Relaxed surfaces of SrCaAu2As2 (P-3m1)

Miller indices refer to the conventional cell with roughly a = 4.4 Å, c = 8.1 Å. A slab's termination, or an adsorbate's site, needn't be the most stable one. Unless it was free, the lattice is the bulk crystal's, which may come from another functional.

A (10-12) slab (10 As, 10 Au, 5 Ca and 5 Sr atoms), relaxed in r2SCAN+rVV10:
30
Lattice="4.4342 0 0 0 11.1959 0 0 0 27.5885" pbc="T T F"
As 2.217 3.391 7.702
Sr 0 5.67 8.076
Au 0 9.133 8.172
As 2.217 8.18 8.326
Ca 2.217 0.296 8.372
Au 0 2.498 8.548
As 0 0.757 10.505
Au 2.217 6.695 10.47
Sr 2.217 3.292 10.912
Ca 0 8.817 11.146
As 0 5.756 11.424
Au 2.217 11.084 11.431
Au 0 4.019 13.311
As 2.217 9.425 13.393
Sr 0 0.659 13.794
Ca 2.217 6.257 13.794
As 2.217 3.089 14.196
Au 0 8.494 14.278
Au 2.217 1.43 16.158
As 0 6.757 16.164
Ca 0 3.697 16.442
Sr 2.217 9.221 16.676
As 0 0.56 17.084
Au 2.217 5.818 17.118
Au 0 10.015 19.041
Ca 2.217 1.021 19.216
As 2.217 4.333 19.262
Au 0 3.381 19.417
Sr 0 6.843 19.513
As 2.217 9.122 19.887

A (01-12) slab (10 As, 10 Au, 5 Ca and 5 Sr atoms), relaxed in r2SCAN+rVV10:
30
Lattice="4.4342 0 0 0 11.1959 0 0 0 27.7035" pbc="T T F"
As 0 7.94 7.908
Au 2.217 2.589 7.999
Ca 2.217 5.882 8.274
Sr 0 0.031 8.373
As 0 3.436 8.397
Au 2.217 8.852 8.762
Au 0 5.038 10.449
As 2.217 10.628 10.659
Ca 0 8.231 10.972
Sr 2.217 2.675 11.154
As 2.217 5.86 11.465
Au 0 0.225 11.636
Au 2.217 7.74 13.208
As 0 1.99 13.509
Sr 0 5.269 13.852
Ca 2.217 10.867 13.852
As 0 8.547 14.194
Au 2.217 2.798 14.496
Au 0 10.312 16.067
As 2.217 4.677 16.238
Sr 2.217 7.862 16.55
Ca 0 2.307 16.732
As 2.217 11.105 17.045
Au 0 5.499 17.255
Au 2.217 1.685 18.941
As 0 7.101 19.307
Sr 0 10.507 19.331
Ca 2.217 4.655 19.429
Au 2.217 7.949 19.705
As 0 2.598 19.795

A (11-24) slab (14 As, 14 Au, 7 Ca and 7 Sr atoms), relaxed in r2SCAN+rVV10:
42
Lattice="7.6803 0 0 0 12.042 0 0 0 24.6091" pbc="T T F"
As 6.332 2.516 7.569
As 1.343 8.632 7.668
Sr 7.539 5.397 7.842
Au 1.042 2.148 8.024
Ca 0.162 11.32 7.975
Au 6.623 8.373 8.224
Au 5.31 0.731 9.054
As 2.735 0.717 9.192
As 4.928 6.845 9.23
Au 2.378 6.939 9.244
Sr 3.848 3.753 9.257
Ca 3.788 9.771 9.314
Au 1.337 11.211 10.735
As 6.422 11.197 10.745
As 1.24 5.253 10.789
Au 6.341 5.412 10.839
Sr 7.611 2.231 10.862
Ca 0.11 8.245 10.914
Au 5.161 9.535 12.211
Sr 3.84 0.612 12.305
As 5.064 3.68 12.304
Ca 3.84 6.633 12.305
As 2.617 9.587 12.305
Au 2.519 3.732 12.398
Ca 7.57 5.022 13.695
Sr 0.069 11.036 13.747
Au 1.339 7.855 13.77
As 6.44 8.013 13.82
As 1.258 2.07 13.864
Au 6.343 2.056 13.874
Ca 3.892 3.496 15.295
As 4.945 0.508 15.417
Au 5.302 6.328 15.365
As 2.752 6.422 15.38
Sr 3.832 9.514 15.352
Au 2.37 0.493 15.555
Au 1.057 4.894 16.385
Ca 7.518 1.947 16.634
Au 6.638 11.119 16.586
Sr 0.141 7.87 16.767
As 6.337 4.634 16.941
As 1.348 10.751 17.04

A (10-13) slab (20 As, 20 Au, 10 Ca and 10 Sr atoms), relaxed in r2SCAN+rVV10:
60
Lattice="8.8684 0 0 2.2171 14.1096 0 0 0 26.4856" pbc="T T F"
Sr 8.865 0.572 7.704
Au 4.429 3.131 8.331
As 2.113 2.432 8.442
As 6.745 2.428 8.44
Au 8.86 3.737 9.025
Ca 2.392 5.559 9.008
Ca 6.473 5.566 9.006
As 2.205 8.697 8.958
As 6.664 8.686 8.975
Au 8.873 7.605 9.622
Au 4.428 7.702 9.656
Sr 8.849 10.843 9.794
Sr 4.459 10.881 9.788
Au 2.246 0.298 10.011
Au 6.621 0.297 10.012
As 2.214 13.169 10.522
As 6.652 13.277 10.662
As 8.873 5.434 11.082
Ca 4.436 2.238 11.153
Ca 8.87 2.067 11.335
As 4.44 5.555 11.281
Au 2.22 4.423 11.929
Au 6.661 4.44 11.942
Sr 2.217 7.859 12.086
Sr 6.648 7.874 12.099
Au 6.653 11.297 12.243
Au 2.216 11.25 12.254
As 4.434 10.212 13.04
As 8.867 10.203 13.037
Ca 4.434 13.326 13.243
Ca 8.868 13.326 13.243
As 2.217 2.33 13.445
As 6.652 2.339 13.448
Au 8.867 1.245 14.242
Au 4.435 1.292 14.232
Sr 4.434 4.683 14.4
Sr 8.872 4.668 14.386
Au 8.859 8.102 14.544
Au 4.432 8.119 14.556
As 2.211 6.987 15.204
Ca 6.649 10.475 15.151
Ca 2.216 10.304 15.333
As 6.647 7.108 15.404
As 2.216 13.375 15.823
As 6.654 13.483 15.963
Au 4.405 12.244 16.475
Au 8.899 12.245 16.474
Sr 2.192 1.661 16.697
Sr 6.671 1.699 16.692
Au 2.223 4.84 16.829
Au 6.646 4.937 16.863
As 4.446 3.845 17.527
As 8.856 3.856 17.511
Ca 4.259 6.983 17.478
Ca 9.047 6.976 17.479
Au 6.66 8.805 17.46
As 4.538 10.11 18.043
As 8.775 10.114 18.046
Au 2.222 9.411 18.155
Sr 6.655 11.97 18.781
